Relaxed structures: F-43m InAs(110) on Fm-3m Rb2TeCl6(110)

3 cells of InAs(110) on 1 of Rb2TeCl6(110), with [1-1-2] along [1-10]; the film is strained by −3.8% and −3.8% in the plane and +3.2% along its normal. The learned potential PET-MAD placed the film on the substrate, for up to three pairs of terminations. DFT then relaxed up to 6 Å on each side of the interface, with the rest of the substrate held and the rest of the film rigid, and the same atoms of each slab alone.

The interface (33 As, 36 Cl, 33 In, 12 Rb and 6 Te atoms), relaxed in r2SCAN+rVV10:
120
Lattice="7.1728 0 0 0 10.1438 0 0 0 60.48" pbc="T T F"
Cl 1.705 5.08 7.417
Cl 5.474 5.077 7.424
Te 3.587 5.075 9.071
Cl 3.583 2.522 9.162
Cl 3.588 7.625 9.174
Rb 0.001 2.741 9.392
Rb 0.001 7.406 9.405
Cl 1.772 0.004 10.925
Cl 5.395 0.006 10.928
Cl 1.826 5.071 10.989
Cl 5.346 5.067 10.989
Te 0 0.003 12.774
Cl 0.002 2.545 12.814
Rb 3.587 2.569 12.751
Rb 3.586 7.571 12.755
Cl 7.168 7.601 12.812
Cl 1.796 0 14.57
Cl 5.376 0 14.57
Cl 1.79 5.072 14.563
Cl 5.383 5.072 14.563
Rb 0 2.536 16.36
Cl 3.586 2.531 16.36
Te 3.586 5.072 16.36
Rb 0 7.608 16.36
Cl 3.586 7.612 16.36
Cl 1.796 0 18.15
Cl 5.376 0 18.15
Cl 1.79 5.072 18.156
Cl 5.383 5.072 18.156
Te 0 0 19.946
Cl 0 2.54 19.946
Rb 3.586 2.536 19.946
Cl 0 7.603 19.946
Rb 3.586 7.608 19.946
Cl 1.796 0 21.742
Cl 5.376 0 21.742
Cl 1.79 5.072 21.736
Cl 5.383 5.072 21.736
Cl 3.661 2.508 23.493
Te 3.607 5.088 23.506
Rb 0.028 7.647 23.546
Cl 3.585 7.614 23.523
Rb 0.085 2.315 23.707
Cl 1.653 5.029 25.254
Cl 5.362 5.162 25.329
Cl 1.337 9.884 25.56
Rb 3.352 2.629 26.775
Cl 4.903 9.915 26.975
Rb 3.04 7.321 27.087
Cl 6.905 2.548 27.192
Te 6.999 0.289 28.193
Cl 4.676 4.695 28.814
Cl 0.078 7.779 28.783
Cl 2.191 1.025 29.167
As 1.439 4.365 30.186
As 3.868 7.652 30.379
As 5.916 1.177 30.494
In 6.14 3.878 30.622
In 1.447 6.859 30.869
In 3.639 10.078 31.02
In 2.286 3.745 32.583
In 0.016 0.242 32.71
In 4.746 6.971 32.735
As 4.809 4.376 32.809
As 0.034 7.81 32.826
As 2.423 1.158 32.92
As 1.276 4.433 34.949
As 6.048 1.051 34.957
In 5.985 3.641 35.018
In 1.192 7.02 35.029
As 3.655 7.807 34.983
In 3.594 0.244 35.058
In 7.152 0.266 37.219
As 2.435 1.065 37.218
In 2.371 3.647 37.219
As 4.826 4.447 37.218
In 4.761 7.028 37.219
As 0.044 7.828 37.218
In 3.566 0.266 39.441
As 6.022 1.065 39.441
In 5.957 3.647 39.441
As 1.24 4.447 39.441
In 1.175 7.028 39.441
As 3.631 7.828 39.441
In 7.152 0.266 41.663
As 2.435 1.065 41.663
In 2.371 3.647 41.663
As 4.826 4.447 41.663
In 4.761 7.028 41.663
As 0.044 7.828 41.663
In 3.566 0.266 43.886
As 6.022 1.065 43.885
In 5.957 3.647 43.886
As 1.24 4.447 43.885
In 1.175 7.028 43.886
As 3.631 7.828 43.885
In 7.152 0.266 46.108
As 2.435 1.065 46.107
In 2.371 3.647 46.108
As 4.826 4.447 46.107
In 4.761 7.028 46.108
As 0.044 7.828 46.107
In 3.586 0.249 48.289
In 5.977 3.63 48.289
In 1.195 7.011 48.289
As 6.049 1.044 48.354
As 1.267 4.425 48.354
As 3.658 7.806 48.354
As 2.429 1.06 50.499
As 4.82 4.441 50.499
As 0.039 7.822 50.499
In 7.138 0.266 50.639
In 2.356 3.647 50.639
In 4.747 7.028 50.639
In 6.33 3.373 52.297
In 1.548 6.754 52.297
In 3.939 10.135 52.297
As 6.223 0.912 53.053
As 1.441 4.293 53.053
As 3.832 7.675 53.053

The strained slab of F-43m InAs(110) alone (33 As and 33 In atoms), relaxed in r2SCAN+rVV10:
66
Lattice="7.1728 0 0 0 10.1438 0 0 0 35.84" pbc="T T F"
As 6.209 0.941 6.52
As 1.427 4.322 6.52
As 3.818 7.703 6.52
In 3.926 0.019 7.277
In 6.317 3.4 7.277
In 1.535 6.781 7.277
In 7.128 0.287 8.92
In 2.346 3.669 8.92
In 4.737 7.05 8.92
As 2.422 1.079 9.09
As 4.813 4.461 9.09
As 0.032 7.842 9.09
As 6.05 1.057 11.218
As 1.268 4.439 11.218
As 3.659 7.82 11.218
In 3.584 0.264 11.293
In 5.975 3.646 11.293
In 1.194 7.027 11.293
In 7.146 0.284 13.475
As 2.428 1.084 13.474
In 2.364 3.665 13.475
As 4.819 4.465 13.474
In 4.755 7.047 13.475
As 0.037 7.846 13.474
In 3.559 0.284 15.697
As 6.015 1.084 15.697
In 5.95 3.665 15.697
As 1.233 4.465 15.697
In 1.168 7.047 15.697
As 3.624 7.846 15.697
In 7.146 0.284 17.919
As 2.428 1.084 17.919
In 2.364 3.665 17.919
As 4.819 4.465 17.919
In 4.755 7.047 17.919
As 0.037 7.846 17.919
In 3.559 0.284 20.141
As 6.015 1.084 20.141
In 5.95 3.665 20.141
As 1.233 4.465 20.141
In 1.168 7.047 20.141
As 3.624 7.846 20.141
In 7.146 0.284 22.363
As 2.428 1.084 22.363
In 2.364 3.665 22.363
As 4.819 4.465 22.363
In 4.755 7.047 22.363
As 0.037 7.846 22.363
In 3.58 0.267 24.545
In 5.971 3.648 24.545
In 1.189 7.029 24.545
As 6.042 1.062 24.609
As 1.26 4.443 24.609
As 3.651 7.825 24.609
As 2.423 1.078 26.755
As 4.814 4.459 26.755
As 0.032 7.84 26.755
In 7.131 0.284 26.895
In 2.349 3.665 26.895
In 4.74 7.047 26.895
In 3.932 0.01 28.553
In 6.323 3.391 28.553
In 1.541 6.772 28.553
As 6.216 0.93 29.309
As 1.434 4.312 29.309
As 3.825 7.693 29.309
